Relaxed point defects in AgAu2Al3O6 (C2/m)

Each is one defect in a periodic cell, named by the atoms that it adds and removes. Nearby atoms may have rearranged, and its site needn't be the most stable one. Unless it was free, the lattice is the bulk crystal's, which may come from another functional.

One O vacancy (Ag7Al21Au14O41, charge +2), relaxed in r2SCAN:
83
Lattice="-5.8628 -4.3408 -6.1295 7.5157 -7.2347 0.013 -1.6529 -8.6817 6.1164" pbc="T T T"
Ag 1.649 -11.574 -6.049
O -0.835 -10.085 -4.061
O -0.861 -7.219 -4.062
O -3.376 -8.666 -4.02
O 1.647 -8.69 -3.953
O -5.872 -7.225 -3.968
O -3.382 -5.738 -3.999
Al -1.653 -11.572 -3.143
Al -4.197 -10.132 -3.051
Al 3.319 -8.678 -3.067
Al -1.709 -8.64 -3.092
Al -4.213 -7.227 -3.079
Al 0.821 -7.186 -3.052
Al -1.632 -5.781 -3.087
Al 0.737 -13.191 -2.946
Al 0.738 -9.954 -2.945
Al -4.024 -4.334 -2.9
O 0.114 -11.571 -2.342
O 2.448 -12.939 -2.169
O 2.453 -10.2 -2.166
O -0.021 -5.767 -2.151
O -0.074 -14.546 -2.104
O -2.466 -13.009 -2.136
O -4.999 -11.573 -2.062
O -2.478 -10.127 -2.146
O -5.015 -8.664 -2.08
O 5.001 -8.699 -2.122
O -0.085 -8.599 -2.109
O 2.501 -7.261 -2.064
O -2.54 -7.195 -2.139
O -2.426 -4.33 -2.079
Au -2.488 -10.13 -0.051
Ag -0.011 -17.379 0
Au -2.506 -15.911 -0.034
Au 2.483 -15.909 0.017
Ag -0.013 -14.486 0.04
Au -5.047 -14.439 0.022
Au -2.474 -13.013 -0.04
Au 2.462 -13.004 0.005
Au -5.046 -11.588 0.023
Ag -0.006 -11.568 -0.042
Au 2.474 -10.145 0.004
Ag -0.017 -8.661 0.039
Au 5.054 -8.694 -0.023
Au 2.495 -7.25 0.017
Au -2.51 -7.22 -0.039
Ag 0.007 -5.783 0.003
Au 5.057 -5.795 -0.018
Au -2.469 -4.343 0.014
Au 2.495 -4.344 0.018
Ag 0.009 -2.88 -0.004
O -2.505 -13.015 2.05
O -2.51 -10.135 2.03
O -2.513 -7.236 2.04
O 2.497 -15.93 2.107
O 2.502 -13.034 2.115
O -5.03 -11.611 2.12
O 5.005 -11.589 2.089
O 2.504 -10.129 2.119
O 5.033 -8.718 2.068
O 2.52 -7.233 2.107
O 0.033 -14.465 2.164
O 0.034 -11.569 2.154
O 0.052 -8.681 2.159
O 0.032 -5.799 2.157
Al 4.189 -13.045 3.046
Al -3.274 -11.555 3.022
Al 4.161 -10.165 3.049
Al -3.308 -8.687 3.018
Al 1.67 -14.475 3.081
Al -0.813 -13.004 3.061
Al 1.658 -11.583 3.079
Al -0.815 -10.119 3.056
Al 1.677 -8.679 3.086
Al -0.831 -7.256 3.059
Al -0.838 -4.398 3.067
O -1.685 -8.693 3.931
O 3.356 -14.491 4.006
O 5.827 -13.054 3.979
O -1.667 -11.562 3.962
O 3.342 -11.594 4.007
O 0.859 -13.031 4.06
O 0.865 -10.123 4.071

One O vacancy (Ag7Al21Au14O41, charge +1, atomic moments summing to 0.6 μB), loosely relaxed in r2SCAN:
83
Lattice="-5.8628 -4.3408 -6.1295 7.5157 -7.2347 0.013 -1.6529 -8.6817 6.1164" pbc="T T T"
Ag 1.652 -11.576 -5.84
O -0.855 -10.089 -4.062
O -0.857 -7.222 -4.058
O -3.372 -8.673 -4.014
O 1.657 -8.663 -3.962
O -5.86 -7.253 -3.978
O -3.355 -5.767 -4.011
Al -1.657 -11.573 -3.13
Al -1.698 -8.651 -3.085
Al 3.321 -8.677 -3.067
Al -4.208 -7.231 -3.077
Al 0.823 -7.195 -3.053
Al -1.641 -5.782 -3.086
Al 0.756 -13.155 -3.01
Al -4.198 -10.132 -3.048
Al 0.758 -9.992 -3.006
Al -4.066 -4.335 -2.985
O 0.087 -11.574 -2.316
O 2.453 -12.947 -2.18
O 2.456 -10.195 -2.176
O -0.062 -14.523 -2.129
O -2.477 -13.012 -2.134
O -4.997 -11.574 -2.069
O -2.485 -10.13 -2.135
O -5.013 -8.668 -2.075
O 4.999 -8.694 -2.121
O -0.066 -8.625 -2.125
O 2.504 -7.251 -2.064
O -2.531 -7.208 -2.128
O -0.024 -5.77 -2.149
O -2.458 -4.333 -2.1
Ag -0.008 -17.382 -0.006
Au -2.497 -15.915 -0.032
Au 2.491 -15.915 0.023
Au -5.032 -14.459 0.007
Ag -0.009 -14.482 0.022
Au -2.485 -13.016 -0.036
Au 2.469 -13.008 -0.008
Au -5.034 -11.587 0.008
Ag -0.005 -11.569 -0.043
Au -2.484 -10.13 -0.036
Au 2.476 -10.139 -0.009
Ag -0.01 -8.668 0.031
Au 5.039 -8.684 -0.028
Au -2.505 -7.232 -0.027
Au 2.5 -7.248 0.018
Ag 0.003 -5.781 0.008
Au 5.042 -5.79 -0.023
Au -2.487 -4.339 -0.006
Au 2.493 -4.342 0.02
Ag 0.005 -2.877 -0.008
O 2.503 -15.922 2.114
O -2.501 -13.016 2.053
O 2.501 -13.028 2.114
O -5.004 -11.588 2.106
O 5.003 -11.589 2.077
O -2.502 -10.125 2.05
O 2.502 -10.129 2.115
O 5.011 -8.715 2.064
O -2.507 -7.24 2.055
O 2.515 -7.233 2.11
O 0.032 -14.461 2.159
O 0.028 -11.566 2.154
O 0.038 -8.679 2.164
O 0.03 -5.802 2.161
Al 4.189 -13.039 3.043
Al -3.286 -11.558 3.024
Al 4.167 -10.157 3.043
Al -3.3 -8.685 3.048
Al 1.67 -14.469 3.079
Al -0.816 -13.005 3.057
Al 1.659 -11.579 3.072
Al -0.822 -10.113 3.077
Al 1.672 -8.682 3.08
Al -0.834 -7.258 3.082
Al -0.837 -4.387 3.062
O 3.355 -14.482 4.003
O 5.825 -13.04 3.978
O -1.675 -11.569 3.963
O 3.347 -11.588 4.006
O -1.683 -8.688 3.991
O 0.856 -13.026 4.058
O 0.864 -10.126 4.061

One Ag vacancy (Ag6Al21Au14O42, charge -1), loosely relaxed in r2SCAN:
83
Lattice="-5.8628 -4.3408 -6.1295 7.5157 -7.2347 0.013 -1.6529 -8.6817 6.1164" pbc="T T T"
O -0.856 -10.131 -4.071
O -0.854 -7.235 -4.064
O 1.681 -11.577 -3.962
O -3.361 -8.685 -4.005
O 1.689 -8.676 -3.969
O -5.828 -7.24 -3.984
O -3.362 -5.794 -4.015
Al 0.84 -12.996 -3.101
Al -1.664 -11.575 -3.09
Al 3.287 -11.575 -3.074
Al 0.842 -10.157 -3.1
Al -1.661 -8.687 -3.091
Al 0.827 -7.238 -3.066
Al -1.672 -5.787 -3.091
Al -4.206 -10.132 -3.044
Al 3.322 -8.679 -3.034
Al -4.199 -7.236 -3.05
O -0.025 -14.46 -2.175
O -0.046 -11.577 -2.157
O -0.024 -8.691 -2.173
O -0.034 -5.789 -2.163
O -2.504 -13.023 -2.133
O 2.514 -13.036 -2.058
O -5.01 -11.579 -2.065
O -2.506 -10.128 -2.13
O 2.513 -10.115 -2.058
O -5.011 -8.683 -2.071
O 5.013 -8.683 -2.112
O -2.5 -7.238 -2.131
O 2.503 -7.23 -2.062
O -2.514 -4.342 -2.141
Ag -0.003 -17.455 -0.004
Au -2.486 -15.926 -0.036
Au 2.481 -15.931 0.035
Ag -0.001 -14.492 -0.013
Au -5.074 -14.436 0.013
Au -2.496 -13.028 -0.036
Au 2.486 -13.027 0.024
Au -5.078 -11.615 0.016
Ag -0.002 -11.578 0.001
Au -2.496 -10.136 -0.032
Au 2.493 -10.12 0.024
Ag -0.001 -8.678 -0.01
Au 5.074 -8.637 -0.024
Au -2.487 -7.229 -0.033
Au 2.494 -7.228 0.027
Ag -0.003 -5.763 0.004
Au 5.073 -5.816 -0.022
Au -2.485 -4.322 -0.044
Au 2.482 -4.326 0.027
Ag -0.001 -2.8 -0.005
O -2.517 -10.139 2.049
O -2.517 -7.219 2.05
O 2.511 -15.913 2.132
O -2.507 -13.025 2.054
O 2.497 -13.017 2.122
O -5.017 -11.572 2.104
O 5.009 -11.571 2.063
O 2.503 -10.127 2.121
O 0.043 -8.677 2.149
O 5.007 -8.675 2.056
O 2.502 -7.23 2.125
O 0.03 -14.466 2.153
O 0.021 -11.563 2.164
O 0.023 -5.795 2.165
Al 4.196 -13.018 3.041
Al -3.325 -11.575 3.026
Al 4.203 -10.122 3.035
Al 1.668 -14.467 3.082
Al -0.83 -13.016 3.056
Al 1.658 -11.567 3.081
Al -0.845 -10.098 3.091
Al -3.291 -8.68 3.064
Al 1.662 -8.679 3.08
Al -0.844 -7.258 3.092
Al -0.828 -4.34 3.054
O 3.358 -14.461 4.005
O 5.825 -13.014 3.975
O -1.692 -11.578 3.96
O 3.358 -11.57 3.996
O -1.684 -8.677 3.953
O 0.85 -13.018 4.054
O 0.853 -10.123 4.061

One Au vacancy (Ag7Al21Au13O42, charge -1), relaxed in r2SCAN:
83
Lattice="-5.8628 -4.3408 -6.1295 7.5157 -7.2347 0.013 -1.6529 -8.6817 6.1164" pbc="T T T"
O -0.855 -10.137 -4.054
O -0.844 -7.233 -4.071
O 1.69 -11.574 -3.958
O -3.353 -8.678 -4.007
O 1.687 -8.687 -3.963
O -5.826 -7.237 -3.972
O -3.351 -5.782 -4.011
Al 0.822 -15.91 -3.055
Al 0.828 -13.023 -3.067
Al -1.684 -11.614 -3.061
Al -4.194 -10.128 -3.052
Al 0.823 -10.136 -3.061
Al -1.66 -8.683 -3.087
Al -4.185 -7.23 -3.052
Al 0.83 -7.239 -3.061
Al -1.635 -5.751 -3.111
Al 3.327 -11.577 -3.03
Al 3.33 -8.69 -3.044
O -0.028 -14.464 -2.151
O -2.501 -13.022 -2.191
O -0.027 -11.583 -2.153
O -0.027 -8.688 -2.163
O 2.507 -13.026 -2.066
O -4.998 -11.57 -2.067
O -2.505 -10.134 -2.12
O 2.506 -10.127 -2.066
O -5.006 -8.679 -2.076
O 5.023 -8.689 -2.131
O -2.492 -7.23 -2.136
O 2.517 -7.242 -2.072
O -0.008 -5.82 -2.139
O -2.526 -4.341 -2.099
Ag 0.002 -17.357 -0.001
Au -2.494 -15.875 -0.032
Au 2.485 -15.915 0.023
Au -4.98 -14.447 0.014
Ag -0.066 -14.437 -0.004
Ag -7.494 -13.019 -0.017
Au 2.472 -13.027 0.026
Au -4.987 -11.596 0.014
Ag -0.069 -11.612 -0.003
Au -2.486 -10.172 -0.035
Au 2.475 -10.14 0.018
Ag -0.006 -8.696 0.005
Au 5.044 -8.683 -0.037
Au -2.484 -7.239 -0.04
Au 2.486 -7.232 0.016
Ag 0 -5.789 0.005
Au 5.034 -5.787 -0.015
Au -2.493 -4.34 -0.014
Au 2.491 -4.334 0.018
Ag 0.015 -2.886 0.003
O -2.492 -10.133 2.041
O 5.046 -8.682 2.043
O 2.508 -15.917 2.117
O 0.029 -14.475 2.142
O -2.499 -13.024 2.112
O 2.506 -13.028 2.126
O -5.003 -11.584 2.104
O 0.025 -11.576 2.145
O 5.007 -11.568 2.085
O 2.49 -10.161 2.097
O -2.502 -7.233 2.053
O 2.491 -7.204 2.097
O 0.049 -8.679 2.168
O 0.026 -5.782 2.161
Al -0.87 -13.024 3.024
Al 4.199 -13.017 3.048
Al -3.285 -11.614 3.003
Al -3.311 -8.689 3.022
Al 1.661 -14.468 3.077
Al 1.659 -11.579 3.075
Al -0.812 -10.126 3.061
Al 4.176 -10.092 3.069
Al 1.712 -8.682 3.105
Al -0.815 -7.237 3.059
O 3.363 -14.472 4
O 0.847 -13.026 4.045
O 5.835 -13.024 3.973
O 3.354 -11.572 4.012
O -1.661 -11.545 3.979
O -1.68 -8.678 3.951
O 0.868 -10.131 4.06

One interstitial O atom (Ag7Al21Au14O43, charge -2), loosely relaxed in r2SCAN:
85
Lattice="-5.8628 -4.3408 -6.1295 7.5157 -7.2347 0.013 -1.6529 -8.6817 6.1164" pbc="T T T"
O -0.853 -10.121 -4.1
O -0.871 -7.213 -4.075
O 1.69 -11.579 -3.991
O 1.692 -8.684 -3.964
O -3.379 -8.642 -4.015
O -5.839 -7.22 -3.996
O -3.372 -5.78 -3.994
Al 0.816 -13.014 -3.084
Al -1.666 -11.564 -3.098
Al 0.812 -10.131 -3.069
Al -6.684 -8.672 -3.072
Al -1.672 -8.674 -3.104
Al 0.815 -7.241 -3.059
Al -1.675 -5.781 -3.082
Al 3.294 -11.576 -3.023
Al -4.196 -10.119 -3.044
Al 3.296 -8.692 -3.002
Al -4.208 -7.22 -3.048
O -0.024 -14.468 -2.169
O -0.033 -11.578 -2.237
O -2.517 -10.106 -2.229
O -0.044 -8.677 -2.231
O -2.459 -13.002 -2.112
O 2.496 -13.024 -2.061
O -5.022 -8.648 -2.078
O -2.508 -7.23 -2.132
O -0.048 -5.807 -2.144
O -2.537 -4.359 -2.107
O -4.981 -11.523 -2.007
O 2.464 -10.144 -2.046
O 4.941 -8.689 -2.047
O 2.492 -7.248 -2.035
Ag 0.16 -11.924 -0.057
Au -2.732 -10.117 -0.109
Ag 0.144 -8.345 -0.056
Ag -0.006 -17.407 0.002
Au -2.48 -15.914 -0.032
Au 2.444 -15.913 0.048
Ag -0.002 -14.587 0.016
Au -4.995 -14.458 0.037
Au -2.463 -13.005 -0.011
Au 5.002 -8.698 0.007
Au -2.459 -7.249 -0.026
Au 5.048 -5.794 -0.03
Ag -0.001 -5.662 0.019
Au -2.499 -4.335 -0.019
Ag 0.014 -2.843 -0.035
Au 2.549 -13.068 0.05
Au -5.061 -11.586 0.07
Au 2.438 -10.145 0.056
Au 2.55 -7.2 0.05
Au 2.502 -4.332 0.056
O -0.724 -10.141 0.61
O -2.525 -13.03 2.07
O 5.019 -11.581 2.076
O -2.702 -10.142 2.129
O 4.999 -8.7 2.06
O -2.502 -7.234 2.058
O 2.513 -7.241 2.132
O 2.473 -15.918 2.162
O 0.022 -14.484 2.194
O 2.527 -13.045 2.158
O -5.048 -11.591 2.16
O 2.52 -10.141 2.153
O 0.035 -5.77 2.179
O 0.106 -11.696 2.288
O 0.119 -8.57 2.27
Al -0.853 -10.128 2.401
Al 4.214 -13.04 3.043
Al 4.198 -10.131 3.05
Al 4.184 -15.931 3.093
Al 1.661 -14.482 3.102
Al -0.83 -13.025 3.122
Al -3.342 -11.579 3.093
Al -0.811 -7.244 3.118
Al 1.682 -11.579 3.165
Al 1.683 -8.685 3.168
O -1.717 -8.644 3.947
O 3.362 -14.477 4.014
O 5.842 -13.012 3.981
O -1.737 -11.645 3.974
O 3.407 -11.601 4.017
O 0.893 -13.083 4.128
O 1.041 -10.132 4.145
Ag -1.635 -8.711 6.067

One interstitial O atom (Ag7Al21Au14O43, charge -1, atomic moments summing to 0.9 μB), loosely relaxed in r2SCAN:
85
Lattice="-5.8628 -4.3408 -6.1295 7.5157 -7.2347 0.013 -1.6529 -8.6817 6.1164" pbc="T T T"
O -0.861 -10.122 -4.064
O -0.864 -7.219 -4.065
O 1.686 -11.578 -3.991
O -3.363 -8.664 -3.995
O 1.685 -8.683 -3.962
O -5.83 -7.231 -3.996
O -3.366 -5.784 -4.004
Al 0.826 -13.021 -3.083
Al -1.656 -11.57 -3.072
Al 0.816 -10.131 -3.062
Al -6.679 -8.68 -3.076
Al -1.665 -8.674 -3.076
Al 0.818 -7.234 -3.055
Al -1.67 -5.781 -3.089
Al 3.294 -11.581 -3.03
Al -4.189 -10.125 -3.035
Al 3.292 -8.686 -3.006
Al -4.201 -7.226 -3.05
O -0.015 -14.477 -2.163
O -0.02 -11.586 -2.208
O -0.033 -8.669 -2.203
O -0.041 -5.779 -2.152
O -2.464 -13.015 -2.107
O 2.507 -13.028 -2.063
O -2.514 -10.111 -2.138
O -5.016 -8.661 -2.067
O 4.95 -8.687 -2.059
O -2.502 -7.226 -2.124
O -2.522 -4.349 -2.117
O -4.988 -11.541 -2.013
O 2.475 -10.142 -2.044
O 2.494 -7.239 -2.036
Ag 0.02 -2.853 -0.063
Ag -0.019 -17.401 0.004
Au -2.485 -15.929 -0.025
Au 2.439 -15.907 0.043
Ag -0.011 -14.555 0.011
Au -5.008 -14.472 0.018
Au 2.572 -13.066 0.048
Au -2.47 -13.016 -0.018
Ag 0.18 -11.865 -0.041
Au -2.777 -10.117 -0.031
Au 5.01 -8.693 0.005
Ag 0.157 -8.395 -0.04
Au -2.458 -7.239 -0.028
Au 5.037 -5.79 -0.008
Ag 0.014 -5.685 0.014
Au -2.482 -4.331 -0.021
Au -5.079 -11.607 0.053
Au 2.47 -10.13 0.053
Au 2.564 -7.196 0.06
Au 2.502 -4.335 0.059
O -0.865 -10.147 0.647
O -2.524 -13.025 2.056
O -5.06 -11.592 2.141
O 5.026 -11.584 2.076
O -2.756 -10.132 2.079
O 2.532 -10.136 2.145
O 5.01 -8.696 2.068
O -2.503 -7.236 2.054
O 2.461 -15.908 2.15
O 0.024 -14.479 2.18
O 2.533 -13.043 2.156
O 0.125 -11.677 2.232
O 0.128 -8.589 2.227
O 2.53 -7.227 2.155
O 0.044 -5.777 2.175
Al -0.884 -10.132 2.591
Al 4.216 -13.037 3.046
Al 4.21 -10.134 3.049
Al 4.164 -15.919 3.079
Al 1.658 -14.472 3.104
Al -0.821 -13.014 3.085
Al -3.36 -11.582 3.068
Al 1.689 -11.578 3.148
Al 1.688 -8.688 3.149
Al -0.807 -7.249 3.084
O -1.704 -11.563 3.892
O -1.697 -8.702 3.89
O 3.368 -14.478 4.02
O 5.846 -13.032 3.978
O 3.402 -11.594 4.018
O 0.88 -13.061 4.116
O 0.978 -10.132 4.107
Ag -1.652 -8.722 6.051

One interstitial Ag atom (Ag8Al21Au14O42, charge +1), relaxed in r2SCAN:
85
Lattice="-5.8628 -4.3408 -6.1295 7.5157 -7.2347 0.013 -1.6529 -8.6817 6.1164" pbc="T T T"
Ag 1.645 -11.573 -6.106
O -0.88 -10.13 -4.097
O -0.875 -7.217 -4.069
O 1.699 -11.58 -3.972
O -3.371 -8.67 -3.996
O 1.698 -8.69 -3.984
O -5.838 -7.233 -3.961
O -3.367 -5.788 -3.979
Al 0.817 -13.022 -3.093
Al -1.678 -11.572 -3.106
Al 0.822 -10.131 -3.08
Al -1.677 -8.684 -3.104
Al 0.822 -7.241 -3.096
Al -1.675 -5.787 -3.063
Al 0.817 -15.914 -3.041
Al 3.315 -11.577 -3.02
Al -4.205 -10.122 -3.035
Al 3.318 -8.688 -3.034
Al -4.204 -7.231 -3.025
O -0.044 -14.47 -2.151
O -0.041 -11.564 -2.239
O -0.037 -8.699 -2.241
O -2.515 -13.026 -2.114
O -2.511 -10.127 -2.127
O 2.503 -10.13 -2.061
O -5.013 -8.675 -2.053
O 5.004 -8.681 -2.11
O -2.51 -7.235 -2.106
O 2.506 -7.249 -2.054
O -0.037 -5.794 -2.142
O -2.515 -4.337 -2.104
O 2.495 -13.019 -2.04
O -5.008 -11.558 -2.045
Ag -0.039 -12.429 -0.27
Ag 0.002 -7.839 -0.269
Ag -0.007 -17.537 -0.01
Au -2.526 -15.942 -0.033
Ag -0.009 -14.909 0.031
Au -2.577 -13.062 -0.006
Au 2.521 -13.04 0.048
Au -5.031 -11.587 0.032
Au 5.002 -11.55 -0.005
Au -2.548 -10.143 -0.041
Au 2.568 -10.114 0.013
Au -5.01 -8.714 0.023
Au 5.022 -8.667 -0.025
Au -2.547 -7.217 -0.011
Au 2.542 -7.2 0.041
Au 5.015 -5.79 -0.037
Ag -0.002 -5.355 0.045
Au 2.511 -4.318 0.042
Ag -0.01 -2.729 0.026
Au -5.033 -14.472 0.052
Ag 0.016 -10.132 0.548
O 2.502 -15.924 2.122
O -2.52 -13.023 2.077
O 2.497 -13.031 2.13
O -5.011 -11.584 2.118
O 4.997 -11.58 2.077
O -2.512 -10.131 2.066
O 2.489 -10.131 2.126
O 4.989 -8.701 2.055
O -2.514 -7.236 2.064
O 2.496 -7.229 2.13
O 0.024 -14.479 2.167
O 0.019 -11.603 2.228
O 0.024 -8.658 2.227
O 0.023 -5.774 2.179
Al -3.328 -11.577 3.041
Al -3.328 -8.685 3.032
Al 1.658 -14.48 3.09
Al -0.836 -13.035 3.075
Al 4.186 -13.028 3.05
Al 1.658 -11.59 3.107
Al 4.183 -10.134 3.05
Al 1.66 -8.671 3.111
Al -0.834 -7.226 3.067
Al -0.841 -10.13 3.171
O 3.351 -14.476 4.001
O 5.819 -13.025 3.981
O -1.709 -11.579 3.999
O 3.346 -11.584 4.009
O -1.71 -8.676 3.989
O 0.856 -13.044 4.081
O 0.855 -10.13 4.099

One interstitial Al atom (Ag7Al22Au14O42, charge +3), loosely relaxed in r2SCAN:
85
Lattice="-5.8628 -4.3408 -6.1295 7.5157 -7.2347 0.013 -1.6529 -8.6817 6.1164" pbc="T T T"
Ag 1.616 -11.549 -6.025
O -0.856 -10.135 -4.161
O -3.381 -8.658 -4.058
O -0.865 -7.201 -4.106
O 1.712 -8.686 -4.012
O 1.719 -11.591 -3.942
O -5.83 -7.238 -3.932
O -3.352 -5.787 -3.943
Al -1.67 -11.583 -3.185
Al -1.671 -8.682 -3.185
Al 0.825 -13.031 -3.076
Al -4.208 -10.13 -3.124
Al 0.827 -10.129 -3.129
Al 3.321 -8.682 -3.058
Al 0.828 -7.237 -3.132
Al -1.662 -5.798 -3.063
Al 0.823 -15.917 -3.05
Al 3.326 -11.576 -2.994
Al -4.193 -7.244 -3.017
O -0.053 -11.564 -2.272
O -2.509 -10.139 -2.278
O -0.039 -8.697 -2.291
O -0.038 -14.463 -2.155
O -0.023 -5.81 -2.167
O -2.491 -13.011 -2.132
O -5.019 -11.602 -2.104
O -5.002 -8.711 -2.078
O 5.024 -8.676 -2.13
O -2.486 -7.268 -2.113
O 2.509 -7.227 -2.101
O -2.494 -4.343 -2.098
O 2.51 -13.029 -2.027
O 2.493 -10.116 -2.046
Ag 0.138 -11.801 -0.189
Au -2.632 -10.146 -0.207
Ag 0.129 -8.468 -0.203
Au -2.487 -15.902 -0.058
Au 5.013 -5.772 -0.079
Ag -0.005 -17.377 -0.025
Au 2.48 -15.932 0.01
Ag 0.01 -14.546 -0.018
Au 2.525 -13.057 0.032
Au -2.453 -13.008 -0.023
Au -5.049 -11.6 0.008
Au 2.449 -10.12 0.031
Au 5.017 -8.699 -0.045
Au -2.449 -7.268 -0.026
Au 2.52 -7.198 -0.024
Ag 0 -5.717 -0.012
Au -2.5 -4.344 -0.019
Au 2.476 -4.312 -0.01
Au -4.987 -14.463 0.127
Ag -0.026 -2.898 0.107
Al -0.795 -10.13 1.303
O 4.994 -8.715 2.023
O 2.526 -15.922 2.093
O 0.028 -14.444 2.119
O -2.481 -12.982 2.072
O 2.5 -13.012 2.103
O -4.995 -11.581 2.114
O 5.004 -11.583 2.063
O -2.425 -10.13 2.104
O 2.46 -10.13 2.121
O -2.477 -7.272 2.056
O 2.467 -7.271 2.059
O 0.01 -5.806 2.135
O -0.036 -11.463 2.21
O -0.042 -8.799 2.216
Al 1.664 -14.469 3.046
Al 4.199 -13.017 3.033
Al 4.203 -10.13 3.039
Al 4.18 -15.902 3.056
Al -0.839 -13.055 3.078
Al -3.334 -11.59 3.061
Al 1.698 -11.582 3.095
Al 1.698 -8.677 3.097
Al -0.839 -7.204 3.081
Al -0.799 -10.124 3.749
O 3.352 -14.458 3.97
O 0.839 -12.998 4.014
O 5.825 -13.017 3.969
O 3.363 -11.57 3.992
O -1.703 -11.619 4.076
O -1.712 -8.633 4.069
O 0.933 -10.126 4.17

One interstitial Al atom (Ag7Al22Au14O42, charge +2, atomic moments summing to 0.9 μB), loosely relaxed in r2SCAN:
85
Lattice="-5.8628 -4.3408 -6.1295 7.5157 -7.2347 0.013 -1.6529 -8.6817 6.1164" pbc="T T T"
Ag 1.652 -11.514 -5.976
O -0.828 -10.14 -4.225
O -3.418 -8.603 -4.119
O -0.872 -7.188 -4.142
O 1.733 -8.693 -4.03
O 1.731 -11.594 -3.927
O -5.847 -7.22 -3.908
O -3.354 -5.765 -3.943
Al -1.684 -8.683 -3.255
Al -1.695 -11.582 -3.242
Al -4.224 -10.126 -3.176
Al 0.828 -7.247 -3.152
Al 0.81 -13.019 -3.057
Al 0.822 -10.128 -3.147
Al 3.331 -8.687 -3.059
Al -1.659 -5.796 -3.071
Al 0.816 -15.907 -3.037
Al 3.333 -11.567 -2.987
Al -4.195 -7.234 -3.021
O -2.549 -10.134 -2.485
O -0.051 -8.694 -2.353
O -0.076 -11.557 -2.311
O -0.06 -14.457 -2.151
O -2.52 -13.006 -2.156
O -0.019 -5.837 -2.181
O -5 -11.571 -2.106
O 2.493 -10.116 -2.055
O -4.992 -8.704 -2.09
O 4.98 -8.673 -2.067
O -2.487 -7.273 -2.144
O 2.505 -7.231 -2.126
O -2.496 -4.355 -2.077
O 2.507 -13.023 -2.023
Au -2.265 -10.15 -0.405
Ag 0.141 -11.745 -0.188
Ag 0.121 -8.562 -0.22
Au -2.487 -15.879 -0.08
Au 2.479 -7.227 -0.063
Au 5.019 -5.765 -0.112
Ag 0.03 -17.36 -0.034
Ag 0.027 -14.527 -0.022
Au 2.524 -13.064 0.03
Au -2.448 -12.969 -0.028
Au -4.951 -11.546 0.014
Au 2.454 -10.133 0.029
Au -4.948 -8.728 -0.007
Au 5.005 -8.702 -0.017
Au -2.446 -7.309 -0.035
Ag -0.011 -5.771 -0.026
Au -2.504 -4.372 -0.006
Au 2.464 -4.31 -0.043
Au -4.991 -14.44 0.127
Ag -0.027 -2.922 0.159
Al -0.903 -10.134 1.417
O 4.98 -8.727 2.025
O 2.42 -7.316 1.994
O 2.559 -15.939 2.1
O 0.029 -14.455 2.107
O -2.481 -12.973 2.099
O 2.496 -13.015 2.094
O -4.957 -11.571 2.134
O 4.993 -11.578 2.068
O 2.436 -10.143 2.127
O -2.476 -7.28 2.078
O -0.012 -5.793 2.127
O -0.051 -11.492 2.237
O -0.07 -8.785 2.265
O -2.346 -10.131 2.448
Al 1.668 -14.479 3.022
Al 4.195 -13.018 3.022
Al 4.175 -10.127 3.043
Al 4.192 -15.902 3.114
Al -0.834 -13.061 3.087
Al -3.318 -11.592 3.13
Al 1.659 -11.581 3.089
Al 1.653 -8.683 3.089
Al -0.836 -7.199 3.103
Al -0.906 -10.116 3.824
O 3.34 -14.449 3.959
O 0.853 -13.03 4.004
O 5.818 -12.994 3.97
O 3.343 -11.573 3.982
O -1.68 -11.704 4.179
O 0.875 -10.131 4.182
O -1.702 -8.54 4.176

One interstitial Au atom (Ag7Al21Au15O42, charge +1), loosely relaxed in r2SCAN:
85
Lattice="-5.8628 -4.3408 -6.1295 7.5157 -7.2347 0.013 -1.6529 -8.6817 6.1164" pbc="T T T"
O -0.842 -10.091 -4.032
O -3.35 -8.643 -3.984
O -0.848 -7.204 -4.037
O -3.352 -5.749 -3.96
O 1.696 -8.634 -3.903
O 1.697 -11.551 -3.813
O -5.829 -7.179 -3.847
Al -1.66 -11.537 -3.055
Al -1.66 -8.646 -3.065
Al -1.655 -5.757 -3.057
Al 0.831 -15.871 -2.984
Al 0.826 -12.993 -2.987
Al 3.342 -11.541 -2.956
Al -4.186 -10.09 -3.029
Al 0.827 -10.088 -2.977
Al 3.341 -8.637 -2.995
Al -4.188 -7.193 -2.99
Al 0.834 -7.19 -3.028
O -0.046 -14.426 -2.091
O -2.504 -12.978 -2.092
O -4.994 -11.536 -2.059
O -0.047 -11.539 -2.098
O -2.495 -10.091 -2.111
O -0.026 -8.642 -2.128
O 5.033 -8.641 -2.075
O -2.493 -7.208 -2.098
O -0.024 -5.759 -2.137
O -2.491 -4.309 -2.086
O 2.531 -12.983 -1.977
O 2.526 -10.067 -2.002
O -4.988 -8.661 -2.024
O 2.52 -7.192 -2.022
Ag -0.026 -1.478 -0.572
Ag 0.003 -16.947 0.022
Au -2.496 -15.842 0
Ag 0.005 -14.309 0.047
Au -2.488 -12.982 -0.006
Ag 0.004 -11.571 0.027
Au 4.968 -11.567 0.015
Au -4.932 -11.492 0.028
Au -2.488 -10.108 -0.029
Ag 0.006 -8.839 0.008
Au 4.949 -8.652 0.043
Au -2.52 -7.22 -0.011
Ag -0.002 -6.194 -0.002
Au 5.007 -5.725 0
Au 2.576 -4.32 0.05
Au 2.514 -15.858 0.066
Au -4.971 -14.41 0.065
Au 2.504 -12.984 0.088
Au 2.5 -10.111 0.077
Au 2.522 -7.219 0.059
Au 0.041 -19.459 0.325
Ag 0.018 -3.739 0.313
O -2.505 -13.003 2.069
O -5.003 -11.536 2.14
O 5.01 -11.522 2.105
O -2.505 -10.094 2.05
O 0.067 -8.636 2.145
O 5.014 -8.644 2.121
O -2.512 -7.17 2.065
O 2.521 -7.199 2.144
O 2.514 -15.869 2.153
O 0.048 -14.433 2.185
O 2.51 -12.977 2.168
O 0.056 -11.55 2.16
O 2.513 -10.094 2.164
O 0.039 -5.74 2.182
Al 4.204 -15.863 3.05
Al -3.318 -11.549 3.035
Al -0.802 -10.087 2.96
Al 1.677 -14.427 3.118
Al -0.814 -13.001 3.082
Al 4.207 -12.973 3.076
Al 1.672 -11.535 3.124
Al 4.198 -10.086 3.087
Al 1.679 -8.642 3.111
Al -0.814 -7.18 3.076
O -1.679 -11.574 3.911
O -1.667 -8.618 3.893
O 3.369 -14.422 4.03
O 5.841 -12.972 3.998
O 3.36 -11.53 4.042
O 0.864 -12.986 4.091
O 0.858 -10.086 4.082
